Relaxed point defects in TiW2 (Fd-3m)

Each is one defect in a periodic cell, named by the atoms that it adds and removes. Nearby atoms may have rearranged, and its site needn't be the most stable one. Unless it was free, the lattice is the bulk crystal's, which may come from another functional.

Cu in place of one Ti atom (CuTi15W32), relaxed in r2SCAN:
48
Lattice="-7.4415 7.4415 0 0 -7.4415 -7.4415 -7.4415 0 7.4415" pbc="T T T"
W -1.849 -7.433 -5.585
W -3.714 -5.577 -5.578
W -5.575 -3.716 -5.578
W -7.431 -1.851 -5.585
Ti -0.937 -4.635 -4.636
Ti -4.633 -0.94 -4.636
W -5.575 -5.577 -3.717
W -3.716 -3.718 -3.719
W -9.289 -1.85 -3.726
W -7.431 0.008 -3.725
Ti -6.503 -2.788 -2.789
Ti -10.227 0.936 -2.789
W -5.581 -7.433 -1.852
W -7.431 -5.584 -1.852
W -9.289 -3.725 -1.851
W -11.164 -1.85 -1.851
W -3.716 -1.858 -1.859
W -5.575 0.002 -1.861
W -7.437 1.864 -1.861
W -9.297 3.724 -1.859
Ti -4.633 -4.635 -0.941
Ti -8.369 -0.93 -0.931
Ti -0.938 -0.94 -0.941
Ti -4.643 2.796 -0.931
W -9.291 -5.584 0.007
W -7.431 -3.724 0.007
W -13.023 -1.851 0.007
W -5.575 -1.86 0.001
W -11.163 0.008 0.007
W -3.714 0.002 0.001
W -9.299 1.864 0.001
W -7.437 3.726 0.001
Ti -10.227 -2.787 0.935
Cu -13.945 0.934 0.931
Ti -6.506 0.933 0.932
Ti -10.227 4.654 0.929
W -5.581 -3.724 1.857
W -7.437 -1.86 1.863
W -9.299 0.002 1.863
W -11.163 1.858 1.857
Ti -4.643 -0.93 2.795
Ti -8.369 2.796 2.795
W -9.297 -1.858 3.723
W -7.437 0.002 3.725
W -13.023 1.858 3.717
W -11.164 3.716 3.715
Ti -10.227 0.93 4.653
Ti -13.951 4.654 4.653

Cu in place of one W atom (CuTi16W31), relaxed in r2SCAN:
48
Lattice="-7.4415 7.4415 0 0 -7.4415 -7.4415 -7.4415 0 7.4415" pbc="T T T"
W -3.713 -5.577 -5.578
W -5.575 -3.715 -5.578
W -7.445 -1.862 -5.575
W -9.301 -0.005 -5.575
Ti -0.911 -4.643 -4.644
Ti -4.64 -0.913 -4.644
W -5.575 -5.577 -3.716
W -3.715 -3.718 -3.719
W -7.436 0.003 -3.719
Ti -6.519 -2.793 -2.794
Ti -10.232 0.919 -2.794
W -7.445 -5.574 -1.863
W -3.718 -1.859 -1.86
W -13.013 -0.006 -1.863
W -5.572 0.011 -1.863
W -7.428 1.867 -1.863
W -9.298 3.721 -1.86
Ti -4.64 -4.643 -0.915
Ti -8.384 -0.946 -0.946
Ti -0.927 -0.93 -0.931
Ti -4.665 2.775 -0.9
W -9.301 -5.574 -0.007
W -7.436 -3.718 0.002
W -13.013 -1.862 -0.007
W -5.572 -1.862 0.01
W -11.157 0.003 0.002
W -3.716 0.003 0.002
W -9.301 1.867 0.01
W -7.436 3.724 0.002
Ti -10.232 -2.793 0.918
Ti -6.503 0.936 0.935
Ti -13.93 0.951 0.95
Ti -10.208 4.673 0.904
W -7.428 -1.862 1.866
W -9.301 0.011 1.866
W -11.163 1.88 1.879
W -13 3.718 1.879
Ti -4.665 -0.899 2.774
Ti -8.338 2.774 2.773
W -9.298 -1.858 3.72
W -7.436 0.003 3.722
W -13 1.88 3.717
Cu -11.158 3.724 3.723
W -9.313 5.567 3.729
Ti -10.208 0.905 4.672
Ti -13.976 4.673 4.672
W -9.313 3.73 5.566
W -11.151 5.567 5.566
